Relaxed structures: Pm-3m HfRu(100) on C2/m Al2O3(100)

8 cells of HfRu(100) on 5 of Al2O3(100), with [010] along [011]; the film is strained by +0.8% and −2.6% in the plane and +0.7% along its normal. The learned potential PET-MAD placed the film on the substrate, for up to three pairs of terminations. DFT then relaxed up to 6 Å on each side of the interface, with the rest of the substrate held and the rest of the film rigid, and the same atoms of each slab alone.

The strained slab of Pm-3m HfRu(100) alone (32 Hf and 32 Ru atoms), relaxed in r2SCAN+rVV10:
64
Lattice="2.9028 5.6097 0 -11.6114 5.6097 0 0 0 25.6" pbc="T T F"
Hf 0.733 2.098 7.367
Hf -2.17 3.5 7.367
Hf -5.072 4.902 7.367
Hf 2.182 4.905 7.366
Hf -7.975 6.306 7.367
Hf -0.721 6.307 7.367
Hf -3.624 7.708 7.367
Hf -6.526 9.113 7.366
Ru -1.445 1.397 8.874
Ru -4.348 2.799 8.874
Ru -7.251 4.202 8.873
Ru 0.006 4.202 8.871
Ru -10.154 5.604 8.874
Ru -2.897 5.604 8.871
Ru -5.8 7.006 8.871
Ru -8.702 8.409 8.871
Hf 0.732 2.097 10.565
Hf -2.171 3.5 10.565
Hf -5.074 4.902 10.565
Hf 2.183 4.903 10.565
Hf -7.976 6.305 10.565
Hf -0.72 6.305 10.565
Hf -3.623 7.708 10.565
Hf -6.526 9.111 10.565
Ru -1.445 1.397 12.147
Ru -4.348 2.799 12.147
Ru -7.251 4.202 12.147
Ru 0.006 4.202 12.147
Ru -10.154 5.604 12.147
Ru -2.897 5.604 12.147
Ru -5.8 7.006 12.147
Ru -8.702 8.409 12.147
Hf 0.732 2.099 13.799
Hf -2.171 3.501 13.799
Hf -5.074 4.904 13.799
Hf 2.183 4.904 13.799
Hf -7.977 6.306 13.799
Hf -0.72 6.306 13.799
Hf -3.622 7.708 13.799
Hf -6.525 9.111 13.799
Ru -1.445 1.394 15.344
Ru -4.348 2.797 15.344
Ru -7.251 4.199 15.344
Ru 0.006 4.199 15.344
Ru -10.154 5.601 15.344
Ru -2.896 5.601 15.344
Ru -5.799 7.004 15.344
Ru -8.702 8.406 15.344
Hf 0.734 2.097 17.067
Hf -2.169 3.499 17.067
Hf -5.071 4.902 17.067
Hf 2.186 4.902 17.067
Hf -7.974 6.304 17.067
Hf -0.717 6.304 17.067
Hf -3.62 7.707 17.067
Hf -6.523 9.109 17.067
Ru -1.445 1.394 18.389
Ru -4.348 2.796 18.389
Ru -7.25 4.198 18.389
Ru 0.007 4.198 18.389
Ru -10.153 5.601 18.389
Ru -2.896 5.601 18.389
Ru -5.799 7.003 18.389
Ru -8.702 8.406 18.389

The interface (80 Al, 32 Hf, 120 O and 32 Ru atoms), relaxed in r2SCAN+rVV10:
264
Lattice="2.9028 5.6097 0 -11.6114 5.6097 0 0 0 48" pbc="T T F"
O -1.451 1.139 6.84
O -10.16 6.749 6.84
O -7.257 6.749 6.84
O -4.354 6.749 6.84
O -1.451 6.749 6.84
O -7.258 4.311 6.865
O -4.355 4.311 6.865
O -1.452 4.311 6.865
O 1.451 4.311 6.865
O -7.258 9.92 6.865
Al -8.708 5.534 7.099
Al -5.805 5.534 7.099
Al -2.902 5.534 7.099
Al 0 5.534 7.099
Al -8.708 11.144 7.099
Al -4.354 2.719 7.679
Al -1.451 2.719 7.679
Al -10.159 8.329 7.679
Al -7.256 8.329 7.679
Al -4.354 8.329 7.679
O -2.902 2.703 8.694
O 0.001 2.703 8.694
O -8.708 8.312 8.694
O -5.805 8.312 8.694
O -2.902 8.312 8.694
O -8.708 5.559 8.918
O -5.805 5.559 8.918
O -2.902 5.559 8.918
O 0.001 5.559 8.918
O -8.708 11.168 8.918
Al -10.159 5.522 9.884
Al -7.256 5.522 9.884
Al -4.354 5.522 9.884
Al -1.451 5.522 9.884
Al 1.452 5.522 9.884
Al -2.902 2.798 10.576
Al 0.001 2.798 10.576
Al -8.708 8.408 10.576
Al -5.805 8.408 10.576
Al -2.902 8.408 10.576
O -7.256 3.965 10.668
O -4.354 3.965 10.668
O -1.451 3.965 10.668
O 1.452 3.965 10.668
O -7.256 9.575 10.668
O -1.451 1.454 10.774
O -10.159 7.064 10.774
O -7.256 7.064 10.774
O -4.353 7.064 10.774
O -1.451 7.064 10.774
O -2.903 2.636 12.522
O 0 2.636 12.522
O -8.709 8.245 12.522
O -5.806 8.245 12.522
O -2.903 8.245 12.522
O 0 0.106 12.65
O -8.709 5.715 12.65
O -5.806 5.715 12.65
O -2.903 5.715 12.65
O 0 5.715 12.65
Al -1.451 1.284 12.692
Al -10.16 6.894 12.692
Al -7.257 6.894 12.692
Al -4.354 6.894 12.692
Al -1.451 6.894 12.692
Al -5.806 4.162 13.46
Al -2.903 4.162 13.46
Al 0 4.162 13.46
Al -8.709 9.772 13.46
Al -5.806 9.772 13.46
O -7.257 4.113 14.441
O -4.354 4.113 14.441
O -1.451 4.113 14.441
O 1.451 4.113 14.441
O -7.257 9.722 14.441
O -1.451 1.406 14.55
O -10.16 7.016 14.55
O -7.257 7.016 14.55
O -4.354 7.016 14.55
O -1.451 7.016 14.55
Al 0 1.357 15.532
Al -8.709 6.966 15.532
Al -5.806 6.966 15.532
Al -2.903 6.966 15.532
Al 0 6.966 15.532
Al -7.257 4.235 16.3
Al -4.354 4.235 16.3
Al -1.451 4.235 16.3
Al 1.451 4.235 16.3
O -8.709 5.413 16.342
O -5.806 5.413 16.342
O -2.903 5.413 16.342
O 0 5.413 16.342
Al -7.257 9.845 16.3
O -8.709 11.023 16.342
O -5.806 2.883 16.47
O -2.903 2.883 16.47
O 0 2.883 16.47
O -8.709 8.493 16.47
O -5.806 8.493 16.47
O -7.257 4.061 18.223
O -4.354 4.061 18.223
O -1.451 4.061 18.223
O 1.451 4.061 18.223
O -7.257 9.671 18.223
O -1.451 1.531 18.352
Al -2.903 2.709 18.393
Al 0 2.709 18.393
O -10.16 7.141 18.352
O -7.257 7.141 18.352
O -4.354 7.141 18.352
O -1.451 7.141 18.352
Al -8.709 8.319 18.393
Al -5.806 8.319 18.393
Al -2.903 8.319 18.393
Al -10.16 5.587 19.162
Al -7.257 5.587 19.162
Al -4.354 5.587 19.162
Al -1.451 5.587 19.162
Al 1.451 5.587 19.162
O -8.709 5.538 20.143
O -5.806 5.538 20.143
O -2.903 5.538 20.143
O 0 5.538 20.143
O -8.709 11.148 20.143
O -5.806 2.831 20.252
O -2.903 2.831 20.252
O 0 2.831 20.252
O -8.709 8.441 20.252
O -5.806 8.441 20.252
Al -4.354 2.782 21.234
Al -1.451 2.782 21.234
Al -10.16 8.391 21.234
Al -7.257 8.391 21.234
Al -4.354 8.392 21.234
Al 0 0.05 22.002
O -1.451 1.228 22.044
Al -8.709 5.66 22.002
Al -5.806 5.66 22.002
Al -2.903 5.66 22.002
Al 0 5.66 22.002
O -10.16 6.838 22.044
O -7.257 6.838 22.044
O -4.354 6.838 22.044
O -1.451 6.838 22.044
O -7.257 4.308 22.172
O -4.354 4.308 22.172
O -1.451 4.308 22.172
O 1.451 4.308 22.172
O -7.257 9.918 22.172
O -8.704 5.482 23.942
O -5.806 5.489 23.933
O -2.911 5.485 23.932
O 0.001 5.489 23.928
O -8.704 11.086 23.92
O -5.802 2.949 24.041
O -0.006 2.965 24.028
O -8.711 8.561 24.036
O -5.793 8.568 24.046
O -2.908 2.962 24.074
Al -7.246 4.13 24.11
Al -4.363 4.133 24.112
Al -1.453 4.14 24.101
Al 1.452 4.13 24.095
Al -7.255 9.731 24.097
Al 0 1.408 24.819
Al -2.903 1.404 24.873
Al -8.708 7.017 24.865
Al -5.798 7.019 24.863
Al -2.908 7.014 24.862
O -1.427 1.348 25.817
O -1.462 6.944 25.839
O -10.181 7.007 25.816
O -7.248 7.027 25.838
O -4.353 6.988 25.855
O -7.221 4.224 25.98
O -4.391 4.246 25.982
O 1.452 4.227 25.964
O -1.441 4.257 25.964
O -7.264 9.817 25.962
Al -8.699 4.235 26.933
Al -2.912 4.188 26.931
Al -5.806 4.213 27.03
Al 0.005 4.216 26.954
Al -8.712 9.815 26.951
Al -1.437 1.442 27.669
O -2.894 2.607 27.659
O -8.716 5.802 27.693
Al -10.173 6.965 27.669
Al -7.307 7.041 27.693
Al -4.354 7.01 27.717
Al -1.401 6.977 27.694
O 0.03 0.129 27.834
O -0.028 2.67 27.813
O -2.952 5.711 27.849
O 0.046 5.756 27.842
O -2.87 8.217 27.836
O -8.753 8.266 27.821
O -5.756 8.31 27.828
O -5.839 5.808 27.856
Ru -0.629 3.399 30.002
Ru -3.559 5.024 30.007
Ru -6.398 6.207 30.028
Ru 0.585 6.186 30.014
Ru -9.291 7.844 30.011
Ru -2.306 7.823 30.023
Ru -5.143 9.007 30.006
Ru -8.079 10.632 30.003
Hf -2.906 2.801 31.344
Hf -8.702 5.619 31.344
Hf 0.001 1.405 31.418
Hf -1.482 5.603 31.423
Hf -7.223 8.427 31.421
Hf -5.804 4.21 31.459
Hf 1.453 4.21 31.459
Hf -4.353 7.015 31.47
Ru -0.739 3.511 33.094
Ru -3.629 4.898 33.103
Ru -6.538 6.317 33.102
Ru 0.725 6.322 33.09
Ru -9.43 7.708 33.089
Ru -2.167 7.713 33.101
Ru -5.077 9.132 33.103
Ru -7.966 10.519 33.094
Hf 0.002 1.405 34.663
Hf -2.9 2.805 34.655
Hf -5.804 4.21 34.68
Hf 1.453 4.21 34.675
Hf -8.708 5.616 34.655
Hf -1.449 5.609 34.67
Hf -4.352 7.015 34.685
Hf -7.256 8.421 34.669
Ru -0.724 3.509 36.306
Ru -3.627 4.912 36.306
Ru -6.529 6.314 36.306
Ru 0.728 6.314 36.306
Ru -9.432 7.716 36.306
Ru -2.175 7.716 36.306
Ru -5.078 9.119 36.306
Ru -7.981 10.521 36.306
Hf 0.004 1.406 37.919
Hf -2.898 2.808 37.919
Hf -5.801 4.211 37.919
Hf 1.456 4.211 37.919
Hf -8.704 5.613 37.919
Hf -1.447 5.613 37.919
Hf -4.35 7.016 37.919
Hf -7.253 8.418 37.919
Ru -0.723 3.507 39.611
Ru -3.626 4.909 39.611
Ru -6.528 6.311 39.611
Ru 0.729 6.311 39.611
Ru -9.431 7.714 39.611
Ru -2.174 7.714 39.611
Ru -5.077 9.116 39.611
Ru -7.98 10.519 39.611
Hf 0.008 1.413 41.179
Hf -2.894 2.816 41.179
Hf -5.797 4.218 41.179
Hf 1.46 4.218 41.179
Hf -8.7 5.621 41.179
Hf -1.443 5.621 41.179
Hf -4.346 7.023 41.179
Hf -7.249 8.425 41.179

The strained slab of Pm-3m HfRu(100) alone (32 Hf and 32 Ru atoms), relaxed in r2SCAN+rVV10:
64
Lattice="2.9028 5.6097 0 -11.6114 5.6097 0 0 0 25.6" pbc="T T F"
Ru -0.725 3.511 7.247
Ru -3.628 4.914 7.247
Ru -6.531 6.317 7.247
Ru 0.726 6.316 7.247
Ru -9.434 7.719 7.247
Ru -2.177 7.719 7.247
Ru -5.08 9.121 7.247
Ru -7.983 10.523 7.247
Hf 0.001 1.408 8.595
Hf -2.902 2.811 8.595
Hf -5.805 4.213 8.595
Hf 1.452 4.213 8.596
Hf -8.708 5.615 8.595
Hf -1.451 5.616 8.595
Hf -4.353 7.018 8.596
Hf -7.257 8.42 8.595
Ru -0.725 3.512 10.292
Ru -3.628 4.914 10.292
Ru -6.531 6.317 10.292
Ru 0.726 6.317 10.292
Ru -9.434 7.719 10.292
Ru -2.177 7.719 10.292
Ru -5.08 9.121 10.292
Ru -7.983 10.524 10.292
Hf 0 1.409 11.848
Hf -2.902 2.811 11.848
Hf -5.805 4.214 11.848
Hf 1.452 4.214 11.849
Hf -8.708 5.616 11.848
Hf -1.451 5.616 11.848
Hf -4.354 7.019 11.849
Hf -7.257 8.421 11.849
Ru -0.725 3.513 13.488
Ru -3.628 4.915 13.488
Ru -6.531 6.317 13.488
Ru 0.726 6.317 13.488
Ru -9.434 7.72 13.488
Ru -2.177 7.72 13.488
Ru -5.08 9.122 13.488
Ru -7.982 10.525 13.488
Hf 0.003 1.409 15.1
Hf -2.9 2.812 15.1
Hf -5.803 4.214 15.1
Hf 1.454 4.214 15.1
Hf -8.706 5.617 15.1
Hf -1.449 5.617 15.1
Hf -4.352 7.019 15.1
Hf -7.255 8.422 15.1
Ru -0.725 3.51 16.793
Ru -3.627 4.912 16.793
Ru -6.53 6.315 16.793
Ru 0.727 6.315 16.793
Ru -9.433 7.717 16.793
Ru -2.176 7.717 16.793
Ru -5.079 9.12 16.793
Ru -7.982 10.522 16.793
Hf 0.007 1.417 18.36
Hf -2.896 2.819 18.36
Hf -5.799 4.222 18.36
Hf 1.458 4.222 18.36
Hf -8.702 5.624 18.36
Hf -1.445 5.624 18.36
Hf -4.348 7.026 18.36
Hf -7.251 8.429 18.36
